Relaxed point defects in RuPAs (P21/c)

Each is one defect in a periodic cell, named by the atoms that it adds and removes. Nearby atoms may have rearranged, and its site needn't be the most stable one. Unless it was free, the lattice is the bulk crystal's, which may come from another functional.

One interstitial Cd atom (As24CdP24Ru24, charge +2), loosely relaxed in r2SCAN:
73
Lattice="-9.2312 0 5.1154 0.3278 6.0513 -10.291 0.3278 -6.0513 -10.291" pbc="T T T"
Ru -3.285 -0.059 -16.709
As -0.931 -0.77 -16.331
P -0.967 2.213 -14.599
As -4.087 0.76 -14.53
Ru -7.774 0.049 -14.164
Ru -1.725 0.031 -14.157
As -2.513 -2.264 -13.777
P -5.631 -0.804 -13.703
P 0.413 -0.813 -13.681
P -8.628 0.816 -12.062
P -2.612 0.822 -12.108
As 0.364 2.321 -11.998
As -5.698 2.268 -11.948
Ru -3.324 -3.077 -11.585
Ru -6.494 -0.023 -11.589
Ru -0.421 -0.024 -11.571
Ru -3.34 2.99 -11.556
As -4.201 -0.763 -11.296
P -1.212 3.901 -11.162
P -1.145 -2.304 -11.147
P -7.239 -2.209 -11.125
Cd -2.219 -0.412 -9.554
As -0.585 1.373 -9.584
P -4.192 -3.913 -9.538
P -4.145 2.223 -9.462
As -1.212 -5.313 -9.389
As -7.272 0.765 -9.402
Ru -2.056 -3.094 -8.966
Ru -8.095 -3.001 -9.038
Ru -4.96 0.06 -9.008
Ru -8.048 3.066 -9.038
Ru -1.961 3.153 -9.012
As -5.734 -2.317 -8.635
As -5.708 3.783 -8.615
P -2.79 5.261 -8.524
P -3.54 -1.551 -7.985
P -5.761 -5.25 -6.896
P -5.772 0.818 -6.89
As -8.81 -3.827 -6.834
As -2.809 2.267 -6.818
As -2.769 -3.877 -6.728
Ru -6.493 -3.073 -6.405
Ru -0.474 -3.061 -6.429
Ru -6.538 2.995 -6.425
Ru -0.482 2.99 -6.432
Ru -3.627 0 -6.348
As -7.275 -0.786 -6.057
As -1.28 -0.744 -6.061
As -7.304 5.289 -6.058
P -4.374 3.827 -5.976
P -4.38 -2.278 -5.898
P -7.353 -3.834 -4.337
P -1.304 2.202 -4.318
P -7.291 2.255 -4.324
As -4.404 0.763 -4.197
Ru -8.036 0.004 -3.858
Ru -5.175 3.072 -3.852
Ru -5.195 -3.01 -3.808
Ru -2.052 0.036 -3.845
As -8.894 -2.278 -3.481
As -2.852 -2.258 -3.46
P -5.91 -0.824 -3.351
P 0.086 -0.812 -3.393
As -8.842 3.868 -3.419
P -8.944 0.788 -1.764
P -2.897 0.801 -1.757
As -6.009 2.261 -1.664
Ru -6.795 -0.034 -1.281
Ru -0.738 -0.032 -1.281
As -4.453 -0.767 -0.892
P -7.555 -2.201 -0.826
As -7.614 0.757 0.888
Ru -5.267 0.022 1.286

One interstitial Cd atom (As24CdP24Ru24), relaxed in r2SCAN:
73
Lattice="-9.2312 0 5.1154 0.3278 6.0513 -10.291 0.3278 -6.0513 -10.291" pbc="T T T"
Ru -3.293 -0.04 -16.753
As -0.99 -0.796 -16.304
As -4.057 0.71 -14.545
P -0.997 2.206 -14.524
Ru -7.721 -0.097 -14.238
Ru -1.759 0.023 -14.118
As -2.548 -2.268 -13.78
P -5.612 -0.869 -13.664
P 0.398 -0.822 -13.672
As 0.358 -3.797 -11.98
P -2.588 0.798 -12.039
As -5.68 2.254 -11.994
P -8.629 0.747 -11.86
As 0.364 2.242 -11.949
Ru -3.386 -3.071 -11.653
Ru -6.475 -0.057 -11.599
Ru -0.412 -0.049 -11.574
Ru -3.352 2.981 -11.58
P -1.209 -2.239 -11.151
As -4.142 -0.777 -11.207
P -7.243 -2.231 -11.141
P -1.2 3.822 -11.123
As -1.4 -5.367 -9.505
P -4.263 -3.854 -9.549
As -1.301 0.837 -9.475
P -4.209 2.215 -9.49
As -7.287 0.764 -9.379
Ru -2.189 -2.988 -9.177
Ru -8.091 -2.996 -9.041
Ru -4.987 0.04 -9.033
Ru -8.046 3.058 -8.973
Ru -2.053 3.072 -9.013
As -5.752 -2.257 -8.695
P -2.847 -0.785 -8.603
As -5.731 3.78 -8.645
P -2.848 5.204 -8.545
As -0.398 -1.57 -8.226
P -5.768 -5.282 -6.987
As -2.787 -3.782 -6.861
P -5.774 0.784 -6.892
As -2.842 2.247 -6.834
Ru -6.507 -3.076 -6.522
Ru -3.604 -0.053 -6.482
Ru -6.521 2.97 -6.452
Ru -0.506 2.996 -6.424
Ru -0.451 -3.067 -6.192
As -7.332 5.233 -6.133
P -4.329 -2.235 -6.031
As -7.323 -0.794 -6.018
As -1.265 -0.724 -5.967
P -4.377 3.824 -5.984
P -6.851 -4.265 -4.647
P -7.36 2.227 -4.366
As -4.453 0.739 -4.295
P -1.34 2.215 -4.316
Ru -5.149 -2.998 -3.889
Ru -8.198 0.148 -3.854
Ru -5.211 3.045 -3.894
Ru -2.109 0.041 -3.821
Cd -8.803 -3.699 -3.544
As -2.856 -2.255 -3.454
As -8.932 3.761 -3.503
P -6.016 -0.828 -3.442
P 0.07 -0.825 -3.38
P -2.95 0.814 -1.793
P -8.93 0.882 -1.72
As -6.026 2.244 -1.715
Ru -0.768 -0.06 -1.307
Ru -6.799 -0.045 -1.33
As -4.473 -0.774 -0.935
P -7.542 -2.235 -0.815
As -7.637 0.752 0.858
Ru -5.305 0.017 1.233
